Relaxed structures from a DFT study of the CsCl-type NiAl(110) / 3 atomic planes of Ta-terminated rock-salt TaN(111) / CsCl-type NiAl(110) junction

They can include metastable forms and reference structures, such as a clean host or a free molecule. Learned potentials proposed many of the starting structures, and made any amorphous part.

The stack (78 Al, 11 N, 78 Ni and 22 Ta atoms), relaxed in r2SCAN under constraints:
189
Lattice="8.1417 0 0 0.1958 11.368 0 0 0 37" pbc="T T F"
Ni 2.035 0 6.5
Ni 6.106 0 6.5
Al 0.024 1.421 6.5
Al 4.095 1.421 6.5
Ni 2.084 2.842 6.5
Ni 6.155 2.842 6.5
Al 0.073 4.263 6.5
Al 4.144 4.263 6.5
Ni 2.133 5.684 6.5
Ni 6.204 5.684 6.5
Al 0.122 7.105 6.5
Al 4.193 7.105 6.5
Ni 2.182 8.526 6.5
Ni 6.253 8.526 6.5
Al 0.171 9.947 6.5
Al 4.242 9.947 6.5
Ni 0 0 8.53
Ni 4.071 0 8.53
Al 2.06 1.421 8.53
Al 6.131 1.421 8.53
Ni 0.049 2.842 8.53
Ni 4.12 2.842 8.53
Al 2.109 4.263 8.53
Al 6.18 4.263 8.53
Ni 0.098 5.684 8.53
Ni 4.169 5.684 8.53
Al 2.158 7.105 8.53
Al 6.229 7.105 8.53
Ni 0.147 8.526 8.53
Ni 4.218 8.526 8.53
Al 2.207 9.947 8.53
Al 6.278 9.947 8.53
Ni 6.207 5.644 10.519
Al 0.125 7.081 10.493
Al 4.199 7.116 10.501
Ni 6.245 8.557 10.519
Al 0.173 9.964 10.548
Al 4.234 9.967 10.548
Ni 2.028 0.015 10.58
Ni 6.111 0.027 10.563
Al 0.027 1.418 10.608
Al 4.088 1.431 10.592
Ni 2.092 2.834 10.594
Ni 6.152 2.826 10.563
Al 0.08 4.247 10.573
Al 4.137 4.25 10.555
Ni 2.144 5.673 10.579
Ni 2.176 8.528 10.567
Ni 0.168 8.466 12.436
Ni 0.118 5.711 12.537
Ni 4.171 5.758 12.483
Al 6.297 7.108 12.455
Ni 4.214 8.504 12.512
Al 6.118 1.414 12.645
Ni 8.147 2.862 12.645
Al 6.155 4.304 12.599
Al 2.151 7.103 12.619
Al 2.211 9.902 12.624
Al 6.274 9.918 12.581
Ni 4.268 11.357 12.594
Al 2.034 1.418 12.668
Ni 4.106 2.905 12.652
Al 2.078 4.299 12.65
Ni 8.315 11.278 12.672
Al 4.104 4.599 14.549
Al 4.759 7.24 14.495
Al 8.2 9.451 14.54
Al 0.144 1.369 14.625
Al 3.932 1.439 14.608
Al 8.04 4.346 14.593
Al 4.339 9.96 14.573
Ni 5.989 2.873 14.653
Ni 7.482 6.924 14.659
Ni 2.373 8.377 14.713
Ni 6.429 11.328 14.709
Ni 2.112 3.123 14.826
Ni 1.903 5.872 14.763
Ni 2.075 11.026 14.766
Ta 6.449 5.556 16.579
Ta 5.907 8.742 16.646
Ta 0.673 7.668 16.706
Ta 2.022 1.384 16.844
Ta 7.24 2.442 16.843
Ta 4.307 3.311 16.845
Ta 3.537 6.589 16.787
Ta 8.126 10.816 16.843
Ta 4.971 0.334 16.888
Ta 1.334 4.503 16.933
Ta 2.833 9.743 16.913
N 3.184 4.839 17.916
N 8.196 5.916 17.898
N 5.365 6.923 17.886
N 6.017 3.919 17.984
N 7.611 8.97 18.006
N 6.781 0.699 18.14
N 0.828 2.689 18.101
N 2.348 8.047 18.052
N 4.612 10.004 18.06
N 3.663 1.71 18.191
N 1.685 11.033 18.199
Ta 5.519 2.104 19.147
Ta 7.753 4.19 19.208
Ta 4.808 5.216 19.248
Ta 1.867 6.309 19.183
Ta 7.064 7.176 19.183
Ta 4.203 8.249 19.172
Ta 2.547 3.259 19.258
Ta 6.369 10.253 19.272
Ta 3.274 0.003 19.424
Ta 0.381 1.047 19.477
Ta 1.117 9.307 19.477
Ni 4.643 3.466 21.249
Ni 4.961 0.811 21.33
Ni 4.884 6.941 21.327
Ni 0.889 3.783 21.4
Al 6.712 5.299 21.437
Ni 0.636 6.708 21.354
Ni 4.705 9.676 21.373
Al 2.607 1.855 21.527
Al 6.947 2.423 21.47
Al 2.918 5.231 21.467
Al 2.705 8.191 21.51
Al 6.86 8.395 21.529
Ni 2.101 10.705 21.471
Al 7.529 11.018 21.575
Al 4.795 2.363 23.424
Ni 2.766 3.73 23.391
Al 4.821 5.237 23.404
Al 0.766 5.254 23.42
Ni 2.8 6.695 23.45
Ni 6.896 6.725 23.428
Al 0.716 2.382 23.499
Ni 6.866 3.821 23.455
Al 0.794 8.136 23.466
Al 4.862 8.126 23.462
Al 4.925 10.944 23.466
Ni 6.79 0.969 23.55
Ni 2.895 9.54 23.57
Ni 6.943 9.587 23.592
Al 0.922 10.943 23.633
Ni 2.744 0.93 23.653
Ni 4.751 1.001 25.509
Al 2.751 2.431 25.529
Al 6.809 2.433 25.519
Ni 4.8 3.842 25.482
Ni 0.741 3.856 25.516
Al 2.801 5.243 25.468
Al 6.863 5.256 25.48
Ni 0.782 6.652 25.501
Ni 4.865 6.656 25.498
Al 2.852 8.075 25.516
Al 6.913 8.079 25.523
Ni 4.92 9.509 25.507
Ni 0.676 1.027 25.563
Ni 0.835 9.473 25.557
Al 2.897 10.916 25.592
Al 6.97 10.952 25.572
Ni 2.724 0.99 27.547
Ni 6.795 0.99 27.547
Al 0.713 2.411 27.547
Al 4.784 2.411 27.547
Ni 2.773 3.832 27.547
Ni 6.844 3.832 27.547
Al 0.762 5.253 27.547
Al 4.833 5.253 27.547
Ni 2.822 6.674 27.547
Ni 6.893 6.674 27.547
Al 0.811 8.095 27.547
Al 4.882 8.095 27.547
Ni 2.871 9.516 27.547
Ni 6.942 9.516 27.547
Al 0.86 10.937 27.547
Al 4.931 10.937 27.547
Ni 0.688 0.99 29.577
Ni 4.759 0.99 29.577
Al 2.748 2.411 29.577
Al 6.819 2.411 29.577
Ni 0.737 3.832 29.577
Ni 4.808 3.832 29.577
Al 2.797 5.253 29.577
Al 6.868 5.253 29.577
Ni 0.786 6.674 29.577
Ni 4.857 6.674 29.577
Al 2.846 8.095 29.577
Al 6.917 8.095 29.577
Ni 0.835 9.516 29.577
Ni 4.906 9.516 29.577
Al 2.895 10.937 29.577
Al 6.966 10.937 29.577

One of the parted halves (40 Al, 11 N, 40 Ni and 22 Ta atoms), relaxed in r2SCAN with the first 32 atoms held:
113
Lattice="8.1417 0 0 0.1958 11.368 0 0 0 37" pbc="T T F"
Ni 2.035 0 6.5
Ni 6.106 0 6.5
Al 0.024 1.421 6.5
Al 4.095 1.421 6.5
Ni 2.084 2.842 6.5
Ni 6.155 2.842 6.5
Al 0.073 4.263 6.5
Al 4.144 4.263 6.5
Ni 2.133 5.684 6.5
Ni 6.204 5.684 6.5
Al 0.122 7.105 6.5
Al 4.193 7.105 6.5
Ni 2.182 8.526 6.5
Ni 6.253 8.526 6.5
Al 0.171 9.947 6.5
Al 4.242 9.947 6.5
Ni 0 0 8.53
Ni 4.071 0 8.53
Al 2.06 1.421 8.53
Al 6.131 1.421 8.53
Ni 0.049 2.842 8.53
Ni 4.12 2.842 8.53
Al 2.109 4.263 8.53
Al 6.18 4.263 8.53
Ni 0.098 5.684 8.53
Ni 4.169 5.684 8.53
Al 2.158 7.105 8.53
Al 6.229 7.105 8.53
Ni 0.147 8.526 8.53
Ni 4.218 8.526 8.53
Al 2.207 9.947 8.53
Al 6.278 9.947 8.53
Ni 2.083 2.779 10.51
Al 4.156 4.234 10.522
Al 8.207 4.26 10.528
Ni 2.135 5.701 10.51
Al 4.208 7.125 10.541
Al 8.257 7.148 10.532
Ni 2.194 8.585 10.519
Al 0.024 1.394 10.568
Al 4.106 1.399 10.572
Ni 6.177 2.815 10.578
Ni 6.203 5.699 10.592
Ni 6.241 8.55 10.601
Al 4.254 9.959 10.583
Al 8.31 9.956 10.587
Ni 2.233 11.354 10.588
Ni 6.308 11.358 10.565
Al 2.097 4.179 12.433
Ni 8.181 2.833 12.549
Ni 4.141 5.642 12.482
Ni 0.121 5.752 12.478
Al 2.186 7.214 12.472
Al 2.054 1.407 12.638
Ni 4.135 2.808 12.572
Al 6.168 4.273 12.601
Ni 4.256 8.534 12.617
Ni 0.158 8.56 12.626
Ni 4.275 11.362 12.646
Al 6.124 1.42 12.654
Al 6.248 7.087 12.66
Al 6.304 9.943 12.689
Al 2.231 9.969 12.674
Ni 0.208 11.356 12.658
Ni 2.131 5.681 14.176
Al 0.1 4.422 14.443
Al 4.182 6.882 14.526
Al 8.074 1.557 14.622
Ni 1.914 2.93 14.623
Al 3.978 4.198 14.566
Al 0.291 7.142 14.645
Al 4.041 1.419 14.657
Ni 6.098 2.98 14.747
Ni 2.376 8.5 14.683
Al 4.411 9.854 14.656
Al 8.291 9.952 14.711
Ni 1.996 0.045 14.8
Ni 6.136 0.116 14.801
Ni 6.213 5.57 14.809
Ni 6.24 8.202 14.906
Ta 1.986 5.614 16.63
Ta 2.762 2.512 16.935
Ta 7.903 3.456 16.894
Ta 6.467 9.822 16.937
Ta 0.419 0.371 16.997
Ta 5.672 1.511 16.958
Ta 5.018 4.638 17.01
Ta 7.178 6.663 17.029
Ta 4.191 7.893 16.974
Ta 1.282 8.745 16.987
Ta 3.564 10.898 17.004
N 3.16 4.332 18.04
N 0.35 5.251 18.035
N 0.994 2.17 18.101
N 5.325 6.453 18.075
N 2.486 7.245 18.055
N 7.673 8.452 18.149
N 6.804 0.159 18.199
N 6.187 3.17 18.186
N 1.849 10.457 18.201
N 3.977 1.155 18.252
N 4.783 9.532 18.252
Ta 4.391 2.934 19.302
Ta 1.484 3.948 19.295
Ta 6.71 4.944 19.254
Ta 3.683 5.999 19.298
Ta 0.79 7.005 19.298
Ta 5.983 8.028 19.334
Ta 2.992 9.067 19.329
Ta 2.15 0.853 19.358
Ta 7.425 1.859 19.375
Ta 8.216 10.129 19.378
Ta 5.321 11.148 19.447

One of the parted halves (40 Al and 40 Ni atoms), relaxed in r2SCAN with the first 32 atoms held:
80
Lattice="8.1417 0 0 0.1958 11.368 0 0 0 37" pbc="T T F"
Al 1.013 1.327 27.795
Al 5.084 1.327 27.795
Ni 3.073 2.748 27.795
Ni 7.144 2.748 27.795
Al 1.062 4.169 27.795
Al 5.133 4.169 27.795
Ni 3.122 5.59 27.795
Ni 7.193 5.59 27.795
Al 1.111 7.011 27.795
Al 5.182 7.011 27.795
Ni 3.171 8.432 27.795
Ni 7.242 8.432 27.795
Al 1.16 9.853 27.795
Al 5.231 9.853 27.795
Ni 3.22 11.274 27.795
Ni 7.291 11.274 27.795
Al 3.049 1.327 29.825
Al 7.119 1.327 29.825
Ni 1.038 2.748 29.825
Ni 5.108 2.748 29.825
Al 3.097 4.169 29.825
Al 7.168 4.169 29.825
Ni 1.087 5.59 29.825
Ni 5.157 5.59 29.825
Al 3.146 7.011 29.825
Al 7.217 7.011 29.825
Ni 1.135 8.432 29.825
Ni 5.206 8.432 29.825
Al 3.195 9.853 29.825
Al 7.266 9.853 29.825
Ni 1.184 11.274 29.825
Ni 5.255 11.274 29.825
Al 3.048 1.327 21.638
Al 7.119 1.327 21.638
Al 3.097 4.169 21.638
Al 7.168 4.169 21.638
Al 3.146 7.011 21.639
Al 7.217 7.011 21.638
Al 3.195 9.853 21.638
Al 7.266 9.853 21.638
Ni 1.037 2.749 21.813
Ni 5.108 2.748 21.813
Ni 1.086 5.59 21.814
Ni 5.157 5.59 21.813
Ni 1.135 8.432 21.813
Ni 5.205 8.432 21.813
Ni 1.184 11.274 21.813
Ni 5.255 11.274 21.814
Al 1.012 1.327 23.734
Al 5.083 1.327 23.734
Al 1.062 4.169 23.734
Al 5.132 4.169 23.734
Al 1.111 7.011 23.734
Al 5.181 7.011 23.734
Al 1.159 9.853 23.734
Al 5.23 9.853 23.734
Ni 3.072 2.748 23.761
Ni 7.143 2.748 23.761
Ni 3.122 5.59 23.761
Ni 7.192 5.59 23.76
Ni 3.17 8.432 23.761
Ni 7.241 8.432 23.761
Ni 3.219 11.274 23.761
Ni 7.29 11.274 23.761
Al 3.048 1.327 25.773
Al 7.119 1.327 25.773
Ni 1.037 2.748 25.764
Ni 5.108 2.748 25.764
Al 3.097 4.169 25.773
Al 7.168 4.169 25.773
Ni 1.086 5.59 25.764
Ni 5.157 5.59 25.764
Al 3.146 7.011 25.773
Al 7.217 7.011 25.773
Ni 1.135 8.432 25.764
Ni 5.206 8.432 25.764
Al 3.195 9.853 25.773
Al 7.266 9.853 25.773
Ni 1.184 11.274 25.764
Ni 5.255 11.274 25.764
